Relaxed surfaces of MgInPt (F-43m)

Miller indices refer to the conventional cell with roughly a = 6.3 Å. A slab's termination, or an adsorbate's site, needn't be the most stable one. Unless it was free, the lattice is the bulk crystal's, which may come from another functional.

A (111) slab (2 In, 2 Mg and 2 Pt atoms), relaxed in RPBE with the first 3 atoms held:
6
Lattice="4.5555 0 0 -2.2777 3.9452 0 0 0 19.9193" pbc="T T F"
In 0 2.63 5.972
Pt 2.278 1.315 6.85
Mg 0 0 7.78
In 2.278 1.315 9.6
Pt 0 0 10.495
Mg 0 2.63 11.266

A (111) slab with H added as an adsorbate (1 H, 6 In, 6 Mg and 6 Pt atoms), relaxed in RPBE with the first 9 atoms held:
19
Lattice="0 7.8903 0 -6.8332 3.9452 0 0 0 19.9193" pbc="T T F"
In -4.555 2.63 5.972
In 0 2.63 5.972
In -2.278 6.575 5.972
Pt -2.278 1.315 6.85
Pt -4.555 5.26 6.85
Pt 0 5.26 6.85
Mg 0 0 7.78
Mg -2.278 3.945 7.78
Mg -4.555 7.89 7.78
In -2.193 1.266 9.618
In -4.564 5.235 9.607
In -6.815 9.225 9.607
Pt -2.256 3.93 10.462
Pt -4.532 7.879 10.462
Pt -6.81 3.932 10.728
Mg -4.511 2.604 11.249
Mg -2.273 6.55 11.248
Mg -6.809 6.584 11.248
H -6.181 3.568 12.237

A (111) slab with H added as an adsorbate (1 H, 6 In, 6 Mg and 6 Pt atoms), relaxed in RPBE with the first 9 atoms held:
19
Lattice="0 7.8903 0 -6.8332 3.9452 0 0 0 19.9193" pbc="T T F"
Mg -4.555 2.63 6.094
Mg 0 2.63 6.094
Mg -2.278 6.575 6.094
Pt 0 0 6.85
Pt -2.278 3.945 6.85
Pt -4.555 7.89 6.85
In -2.278 1.315 7.78
In -4.555 5.26 7.78
In 0 5.26 7.78
Mg -0.034 0.021 9.578
Mg -2.278 3.907 9.578
Mg -4.521 7.911 9.578
Pt -4.555 5.262 10.518
Pt 0 5.262 10.518
Pt -2.277 1.317 10.649
In -4.611 2.663 11.37
In -2.278 6.514 11.37
In -6.777 6.609 11.37
H -2.276 1.324 12.283

A (111) slab with CH3 added as an adsorbate (1 C, 3 H, 6 In, 6 Mg and 6 Pt atoms), relaxed in RPBE with the first 9 atoms held:
22
Lattice="0 7.8903 0 -6.8332 3.9452 0 0 0 19.9193" pbc="T T F"
Mg -4.555 2.63 6.094
Mg 0 2.63 6.094
Mg -2.278 6.575 6.094
Pt 0 0 6.85
Pt -2.278 3.945 6.85
Pt -4.555 7.89 6.85
In -2.278 1.315 7.78
In -4.555 5.26 7.78
In 0 5.26 7.78
Mg -2.278 4.024 9.604
Mg -4.492 7.857 9.604
Mg -0.064 7.857 9.604
Pt -2.278 1.32 10.515
Pt -4.552 5.266 10.518
Pt -0.003 5.266 10.518
In -4.557 2.635 11.319
In -6.832 6.58 11.319
In -2.278 6.576 11.665
C -2.278 6.641 13.89
H -3.175 7.172 14.233
H -1.381 7.172 14.233
H -2.278 5.618 14.287

A (111) slab with CH3 added as an adsorbate (1 C, 3 H, 6 In, 6 Mg and 6 Pt atoms), relaxed in RPBE with the first 9 atoms held:
22
Lattice="0 7.8903 0 -6.8332 3.9452 0 0 0 19.9193" pbc="T T F"
In -4.555 2.63 5.972
In 0 2.63 5.972
In -2.278 6.575 5.972
Pt -2.278 1.315 6.85
Pt -4.555 5.26 6.85
Pt 0 5.26 6.85
Mg 0 0 7.78
Mg -2.278 3.945 7.78
Mg -4.555 7.89 7.78
In -2.203 1.358 9.625
In 0 5.174 9.625
In -4.63 5.303 9.625
Pt -2.316 3.967 10.454
Pt 0 7.845 10.454
Pt -4.516 7.913 10.454
Mg -4.555 2.63 11.192
Mg -2.278 6.575 11.192
Mg -0.001 2.631 11.683
C -6.818 6.566 13.835
H -0.873 3.134 14.234
H -6.815 5.535 14.219
H -5.923 7.079 14.219

A (111) slab with CH3 added as an adsorbate (1 C, 3 H, 6 In, 6 Mg and 6 Pt atoms), relaxed in RPBE with the first 9 atoms held:
22
Lattice="0 7.8903 0 -6.8332 3.9452 0 0 0 19.9193" pbc="T T F"
In -4.555 2.63 5.972
In 0 2.63 5.972
In -2.278 6.575 5.972
Pt -2.278 1.315 6.85
Pt -4.555 5.26 6.85
Pt 0 5.26 6.85
Mg 0 0 7.78
Mg -2.278 3.945 7.78
Mg -4.555 7.89 7.78
In -2.254 1.365 9.601
In -4.443 5.195 9.619
In -0.032 5.215 9.601
Pt -6.809 3.935 10.438
Pt -4.535 7.875 10.438
Pt -2.248 3.928 10.847
Mg -6.759 6.532 11.201
Mg -2.254 6.62 11.177
Mg -4.582 10.478 11.177
C -1.482 3.485 12.889
H -1.421 2.417 13.174
H -0.526 3.968 13.174
H -2.226 3.915 13.574
